Relaxed surfaces of TiTa2ON4 (Cmcm)

Miller indices refer to the conventional cell with roughly a = 3.8 Å, b = 10.1 Å, c = 10.2 Å. A slab's termination, or an adsorbate's site, needn't be the most stable one. Unless it was free, the lattice is the bulk crystal's, which may come from another functional.

A (001) slab (32 N, 8 O, 16 Ta and 8 Ti atoms), relaxed in r2SCAN:
64
Lattice="3.8117 0 0 0 10.2629 0 0 0 35.2761" pbc="T T F"
O 1.906 7.964 7.384
Ti 0 8.288 7.74
N 1.906 4.745 8.698
N 0 9.769 8.792
N 1.906 1.884 9.192
N 0 7.127 9.18
Ta 1.906 6.457 9.442
Ta 0 1.378 9.565
Ta 1.906 3.721 10.284
Ta 0 8.885 10.657
N 0 3.136 10.753
N 1.906 8.273 10.833
N 1.906 5.574 11.183
N 0 0.445 11.262
Ti 1.906 7.043 12.495
O 0 7.706 12.507
Ti 0 2.01 12.602
O 1.906 2.553 12.602
N 0 0.477 13.885
N 1.906 5.591 13.868
N 0 3.143 14.288
N 1.906 8.268 14.269
Ta 1.906 3.761 14.522
Ta 0 8.892 14.558
Ta 1.906 6.501 15.626
Ta 0 1.359 15.658
N 1.906 1.986 15.91
N 0 7.119 15.907
N 1.906 4.659 16.301
N 0 9.79 16.312
O 0 2.543 17.634
Ti 1.906 3.156 17.616
O 1.906 7.674 17.642
Ti 0 8.287 17.66
N 1.906 4.659 18.964
N 0 9.79 18.976
N 1.906 1.988 19.369
N 0 7.118 19.366
Ta 0 1.369 19.65
Ta 1.906 6.491 19.618
Ta 1.906 3.76 20.718
Ta 0 8.893 20.754
N 0 3.136 21.007
N 1.906 8.274 20.988
N 0 0.459 21.409
N 1.906 5.608 21.391
Ti 1.906 7.142 22.674
O 0 7.685 22.675
Ti 0 1.911 22.781
O 1.906 2.574 22.77
N 1.906 5.577 24.014
N 0 0.443 24.093
N 0 3.142 24.444
N 1.906 8.268 24.523
Ta 1.906 3.754 24.619
Ta 0 8.853 24.992
Ta 1.906 6.51 25.711
Ta 0 1.326 25.834
N 1.906 1.995 26.096
N 0 7.015 26.084
N 1.906 4.638 26.484
N 0 9.877 26.578
Ti 1.906 3.156 27.536
O 0 2.832 27.892

A (001) slab (16 N, 4 O, 8 Ta and 4 Ti atoms), relaxed in r2SCAN with the first 16 atoms held:
32
Lattice="3.8117 0 0 1.9059 5.1314 0 0 0 33.9456" pbc="T T F"
Ti 3.812 1.976 12.544
O 1.906 2.587 12.544
N 3.812 0.47 13.875
N 3.812 3.142 14.275
Ta 1.906 3.766 14.543
Ta 3.812 1.366 15.639
N 1.906 1.989 15.908
N 1.906 4.661 16.308
O 3.812 2.545 17.638
Ti 1.906 3.155 17.638
N 1.906 4.661 18.969
N 1.906 1.989 19.369
Ta 3.812 1.366 19.637
Ta 1.906 3.766 20.733
N 3.812 3.142 21.002
N 3.812 0.47 21.402
O 3.812 2.769 7.266
Ti 1.906 3.066 7.655
N 1.906 4.611 8.687
N 1.906 1.861 9.095
Ta 3.812 1.287 9.487
Ta 1.906 3.689 10.542
N 3.812 3.085 10.763
N 3.812 0.394 11.19
O 1.906 2.575 22.667
Ti 3.812 2.018 22.753
N 3.812 0.518 24.06
N 3.812 3.212 24.466
Ta 1.906 3.794 24.919
Ta 3.812 1.41 25.786
N 1.906 2.025 26.097
N 1.906 4.786 26.523

A (023) slab (32 N, 8 O, 16 Ta and 8 Ti atoms), relaxed in r2SCAN:
64
Lattice="3.8117 0 0 1.9059 18.4602 0 0 0 25.9437" pbc="T T F"
N 3.811 3.156 7.486
N 1.906 9.098 7.915
O 3.811 6.626 8.15
N 1.906 12.869 8.249
N 1.906 0.75 8.349
Ti 1.906 7.299 8.416
Ta 3.811 1.572 8.505
Ta 1.906 10.772 8.757
Ta 3.812 4.47 8.854
Ta 3.812 13.379 8.893
N 1.906 5.07 9.179
N 3.812 11.18 9.178
N 3.812 15.366 9.266
Ti 3.812 17.458 9.271
O 1.906 17.755 9.486
N 3.812 2.732 10.028
N 1.905 7.54 10.3
O 1.906 10.737 10.847
N 3.811 13.25 10.833
N 3.812 5.119 11.179
Ta 1.906 5.714 11.153
Ti 3.812 11.264 11.245
N 3.811 17.412 11.201
Ta 3.812 15.137 11.287
Ta 1.905 17.734 11.8
Ti 3.812 3.229 11.905
Ta 1.906 8.622 11.902
N 1.906 15.527 11.852
N 3.812 9.324 11.971
N 3.813 1.184 12.203
O 1.906 3.708 12.335
N 1.906 6.914 12.831
N 3.811 11.795 13.113
O 3.812 15.001 13.608
N 1.905 17.524 13.741
N 1.906 9.385 13.972
Ta 3.812 10.087 14.041
Ti 1.906 15.48 14.038
Ta 3.812 0.975 14.144
N 3.812 3.181 14.092
N 1.906 1.296 14.743
Ta 1.906 3.572 14.657
Ti 1.906 7.445 14.699
Ta 3.812 12.995 14.791
N 1.906 13.59 14.765
N 1.907 5.459 15.111
O 3.812 7.972 15.097
N 3.813 11.168 15.643
N 1.906 15.977 15.915
O 3.812 0.954 16.457
Ti 1.906 1.251 16.673
N 1.906 3.343 16.677
N 1.906 7.529 16.766
N 3.812 13.639 16.765
Ta 1.906 5.33 17.051
Ta 1.906 14.239 17.089
Ta 3.812 7.937 17.187
Ta 1.906 17.136 17.439
Ti 3.812 11.41 17.528
N 3.812 17.959 17.594
N 3.812 5.84 17.694
O 1.906 12.083 17.794
N 3.812 9.611 18.028
N 1.906 15.553 18.457

A (110) slab (24 N, 6 O, 12 Ta and 6 Ti atoms), relaxed in r2SCAN:
48
Lattice="5.4739 0 0 0 10.1881 0 0 0 24.2344" pbc="T T F"
N 1.405 5.875 7.459
N 1.405 9.407 7.459
O 2.065 2.547 7.723
Ti 2.28 7.641 8.024
Ta 2.752 0.55 8.153
Ta 2.752 4.544 8.153
N 3.771 6.328 8.386
N 3.771 8.954 8.386
N 4.714 1.211 8.558
N 4.714 3.883 8.558
Ta 5.468 5.65 8.917
Ta 5.468 9.632 8.917
Ti 0.516 2.547 9.108
O 1.136 7.641 9.485
N 1.748 0.777 9.701
N 1.748 4.317 9.701
N 5.363 5.894 10.984
N 5.363 9.388 10.984
O 0.423 2.547 11.186
Ti 0.95 7.641 11.494
Ta 1.523 0.529 11.699
Ta 1.523 4.565 11.699
N 2.368 6.315 11.989
N 2.368 8.967 11.989
N 3.271 1.221 12.246
N 3.271 3.873 12.246
Ta 4.116 5.623 12.535
Ta 4.116 9.659 12.535
Ti 4.69 2.547 12.74
O 5.216 7.641 13.049
N 0.276 0.8 13.25
N 0.276 4.294 13.25
N 3.892 5.871 14.534
N 3.892 9.411 14.534
O 4.503 2.547 14.75
Ti 5.124 7.641 15.127
Ta 0.171 0.556 15.318
Ta 0.171 4.538 15.318
N 0.925 6.305 15.676
N 0.925 8.977 15.676
N 1.868 1.234 15.848
N 1.868 3.86 15.848
Ta 2.888 5.644 16.082
Ta 2.888 9.638 16.082
Ti 3.36 2.547 16.21
O 3.574 7.641 16.511
N 4.235 0.781 16.776
N 4.235 4.313 16.776

A (011) slab (24 N, 6 O, 12 Ta and 6 Ti atoms), relaxed in r2SCAN:
48
Lattice="3.8117 0 0 0 14.4611 0 0 0 26.0925" pbc="T T F"
N 0 14.067 7.257
Ta 1.906 14.254 7.849
N 0 7.749 8.243
N 1.906 5.238 8.584
N 1.906 1.485 8.835
Ta 0 5.979 8.917
Ti 1.906 3.373 9.283
O 0 3.716 9.621
O 0 10.951 9.605
N 1.906 13.398 9.626
Ta 0 8.722 9.853
Ti 1.906 11.396 10.04
N 1.906 9.308 10.276
Ta 1.906 0.606 10.693
N 0 6.821 10.652
N 1.906 2.802 11.146
N 0 0.852 11.365
Ta 0 3.073 11.747
N 1.906 11.487 11.877
N 0 8.943 12.24
Ta 1.906 9.523 12.399
N 0 4.886 12.475
Ti 0 6.941 12.607
O 1.906 0.026 12.978
O 1.906 7.363 13.115
Ti 0 0.448 13.485
N 0 2.503 13.617
Ta 1.906 12.328 13.694
N 0 12.908 13.853
N 1.906 10.364 14.216
Ta 0 4.316 14.346
N 0 6.537 14.728
N 1.906 4.588 14.947
N 0 0.569 15.441
Ta 1.906 6.784 15.399
N 1.906 12.542 15.816
Ti 1.906 10.454 16.053
Ta 0 13.129 16.239
O 0 3.673 16.471
N 1.906 8.452 16.467
O 0 10.9 16.487
Ti 1.906 4.016 16.809
Ta 0 1.41 17.175
N 1.906 5.904 17.258
N 1.906 2.151 17.509
N 0 14.101 17.849
Ta 1.906 7.597 18.243
N 0 7.783 18.836
